Relaxed structures: P63/mmc Sr(0001) on C2/m CuAl(001)

5 cells of Sr(0001) on 3 of CuAl(001), with [11-20] along [010]; the film is strained by −3.3% and −5.0% in the plane and +0.1% along its normal. The learned potential PET-MAD placed the film on the substrate, for up to three pairs of terminations. DFT then relaxed up to 6 Å on each side of the interface, with the rest of the substrate held and the rest of the film rigid, and the same atoms of each slab alone.

The strained slab of P63/mmc Sr(0001) alone (Sr20), relaxed in r2SCAN+rVV10:
20
Lattice="4.0622 0 0 -2.0311 17.8979 0 0 0 24" pbc="T T F"
Sr 0.732 0.39 6.764
Sr 2.763 3.97 6.764
Sr 0.732 7.549 6.764
Sr 2.763 11.129 6.764
Sr 0.732 14.708 6.764
Sr 2.759 1.609 10.236
Sr 0.728 5.189 10.236
Sr 2.759 8.768 10.236
Sr 0.728 12.348 10.236
Sr -1.303 15.928 10.236
Sr 0.727 0.38 13.763
Sr 2.758 3.96 13.763
Sr 0.727 7.539 13.763
Sr 2.758 11.119 13.763
Sr 0.727 14.699 13.763
Sr 2.763 1.6 17.236
Sr 0.732 5.179 17.236
Sr 2.763 8.759 17.236
Sr 0.732 12.339 17.236
Sr -1.3 15.918 17.236

The interface (Al45Cu45Sr20), relaxed in r2SCAN+rVV10:
110
Lattice="4.0622 0 0 -2.0311 17.8979 0 0 0 43.2" pbc="T T F"
Al -0.003 0.045 7.524
Al 2.025 2.29 7.534
Al 2.028 6.011 7.524
Al -0.006 8.256 7.534
Al -0.003 11.977 7.524
Al 2.025 14.222 7.534
Al -0.007 4.137 7.889
Al 2.025 10.103 7.889
Al -0.007 16.069 7.889
Cu 2.03 0.354 9.088
Cu -0.003 1.963 9.125
Cu -0.002 6.32 9.088
Cu 2.028 7.929 9.125
Cu 2.03 12.286 9.088
Cu -0.003 13.895 9.125
Al 2.029 2.708 10.435
Al 2.03 5.584 10.399
Al -0.002 8.674 10.435
Al -0.002 11.55 10.399
Al 2.029 14.64 10.435
Al 2.029 17.516 10.399
Cu -0.004 4.15 10.465
Cu 2.027 10.116 10.465
Cu -0.004 16.082 10.465
Cu 2.029 0.366 11.724
Cu -0.002 1.979 11.748
Cu -0.002 6.332 11.724
Cu 2.029 7.945 11.748
Cu 2.029 12.298 11.724
Cu -0.002 13.911 11.748
Al 0 4.069 12.995
Al 2.031 10.035 12.995
Al 0 16.001 12.995
Al 0 0.113 13.211
Al 2.031 6.079 13.211
Al 0 12.045 13.211
Al 2.031 2.123 13.427
Al 0 8.088 13.427
Al 2.031 14.055 13.427
Cu 2.031 4.204 14.671
Cu 0 5.842 14.738
Cu 0 10.17 14.671
Cu 2.031 11.808 14.738
Cu 2.031 16.136 14.671
Cu 0 17.774 14.738
Al 0 0.62 16.042
Cu 2.031 2.064 16.016
Al 0 3.508 15.99
Al 2.031 6.586 16.042
Cu 0 8.03 16.016
Al 2.031 9.474 15.99
Al 0 12.552 16.042
Cu 2.031 13.996 16.016
Al 0 15.44 15.99
Cu 2.031 4.252 17.294
Cu 0 10.218 17.294
Cu 2.031 16.183 17.294
Cu 0 5.889 17.361
Cu 2.031 11.855 17.361
Cu 0 17.821 17.361
Al 2.02 1.991 18.556
Al 0.008 7.939 18.613
Al 2.039 13.938 18.596
Al -0.007 4.011 18.773
Al 2.036 9.945 18.797
Al 0.007 15.956 18.837
Al 0.008 11.976 19.048
Al 4.057 0.023 19.072
Al 2.031 6.016 19.085
Cu -0.016 2.128 20.21
Cu 2.018 3.781 20.25
Cu 2.05 8.086 20.326
Cu 0.011 9.725 20.285
Cu 0.012 14.064 20.26
Cu 2.046 15.703 20.352
Al 2.003 1.354 21.453
Al -0.029 4.561 21.535
Al 2.052 10.47 21.592
Al 2.05 13.359 21.586
Cu 0.024 11.908 21.658
Cu 2.03 17.851 21.721
Cu 2.031 5.951 21.768
Al 0.031 7.382 21.784
Al 0.032 16.427 21.779
Cu -0.117 2.284 22.696
Cu 1.915 3.581 22.727
Cu 0.041 9.704 22.822
Cu 0.035 14.115 22.807
Cu 2.105 8.28 22.901
Cu 2.107 15.565 22.939
Sr 2.342 11.857 24.513
Sr 1.609 0.822 24.613
Sr -0.387 4.788 24.76
Sr 0.542 8.406 25.466
Sr 0.586 15.261 25.499
Sr 3.073 2.062 28.498
Sr 0.861 12.74 28.629
Sr 1.104 5.67 28.693
Sr -1.178 16.415 28.872
Sr 2.903 9.252 28.951
Sr 0.931 0.805 32.29
Sr 2.962 4.385 32.29
Sr 0.931 7.964 32.29
Sr -1.1 11.544 32.29
Sr 0.931 15.124 32.29
Sr 2.966 2.025 35.762
Sr 0.935 5.604 35.762
Sr 2.966 9.184 35.762
Sr 0.935 12.764 35.762
Sr -1.096 16.343 35.762

The interface (Al45Cu45Sr20), relaxed in r2SCAN+rVV10:
110
Lattice="4.0622 0 0 -2.0311 17.8979 0 0 0 43.2" pbc="T T F"
Cu -0.001 2.421 7.353
Cu 2.027 4.031 7.401
Cu 2.03 8.387 7.353
Cu -0.004 9.997 7.401
Cu -0.001 14.353 7.353
Cu 2.027 15.963 7.401
Al -0.003 0.181 8.479
Al 2.028 6.147 8.479
Al -0.003 12.113 8.479
Al 2.029 2.011 8.551
Al -0.002 7.977 8.551
Al 2.029 13.943 8.551
Al -0.006 4.26 8.889
Al 2.025 10.226 8.889
Al -0.006 16.192 8.889
Cu 2.03 0.346 10.219
Cu -0.002 1.959 10.216
Cu -0.002 6.312 10.219
Cu 2.029 7.925 10.216
Cu 2.03 12.278 10.219
Cu -0.002 13.891 10.216
Al 2.031 5.558 11.44
Al 0 11.524 11.44
Al 2.031 17.49 11.44
Al 2.03 2.704 11.492
Cu -0.003 4.131 11.482
Al -0.001 8.67 11.492
Cu 2.028 10.097 11.482
Al 2.03 14.636 11.492
Cu -0.003 16.063 11.482
Cu 2.031 0.349 12.746
Cu 0 6.315 12.746
Cu 2.031 12.281 12.746
Cu 0 1.987 12.814
Cu 2.031 7.953 12.814
Cu 0 13.919 12.814
Al 0 4.069 14.058
Al 2.031 10.035 14.058
Al 0 16.001 14.058
Al 0 0.113 14.274
Al 2.031 6.079 14.274
Al 0 12.045 14.274
Al 2.031 2.123 14.489
Al 0 8.088 14.489
Al 2.031 14.055 14.489
Cu 2.031 4.204 15.733
Cu 0 10.17 15.733
Cu 2.031 16.136 15.733
Cu 0 5.842 15.801
Cu 2.031 11.808 15.801
Cu 0 17.774 15.801
Al 0 0.62 17.104
Cu 2.031 2.064 17.079
Al 0 3.508 17.053
Al 2.031 6.586 17.104
Cu 0 8.03 17.079
Al 2.031 9.474 17.053
Al 0 12.552 17.104
Cu 2.031 13.996 17.079
Al 0 15.44 17.053
Cu 2.032 16.167 18.337
Cu 2.032 4.223 18.403
Cu -0.001 5.865 18.378
Cu 0.001 10.268 18.366
Cu 2.029 11.857 18.438
Cu -0.001 17.786 18.412
Al -0.002 8.043 19.511
Al 2.03 1.965 19.686
Al 2.031 13.918 19.735
Al 0 15.819 19.804
Al 2.031 9.965 19.903
Al -0.001 4.064 19.959
Al 2.031 6.047 20.014
Al 2.031 17.88 20.108
Al 0.002 11.962 20.206
Cu -0.002 2.112 21.323
Cu 2.03 3.76 21.366
Cu -0.001 9.658 21.384
Cu 0.001 14.064 21.418
Cu 2.031 8.074 21.459
Cu 2.032 15.641 21.636
Al 0 6.653 21.775
Al 0.002 16.949 22.183
Cu 0.002 0.091 22.642
Cu 2.031 5.83 22.69
Al 2.03 10.382 22.668
Al 2.03 13.262 22.676
Cu -0.001 11.831 22.758
Al 2.029 1.793 22.908
Al -0.001 4.111 22.92
Sr -0.002 8.249 24.478
Sr 0.001 15.056 24.726
Sr -0.006 1.003 25.404
Sr 2.026 4.536 25.475
Sr 2.049 11.705 25.562
Sr 2.01 8.942 28.669
Sr 2.014 16.121 28.688
Sr 2.008 1.862 28.998
Sr -0.026 5.421 29.023
Sr -0.014 12.586 29.051
Sr -0.031 0.583 32.442
Sr 2 4.162 32.442
Sr -0.031 7.742 32.442
Sr 2 11.322 32.442
Sr -0.031 14.901 32.442
Sr 2.004 1.802 35.915
Sr -0.027 5.382 35.915
Sr 2.004 8.962 35.915
Sr -0.027 12.541 35.915
Sr 2.004 16.121 35.915
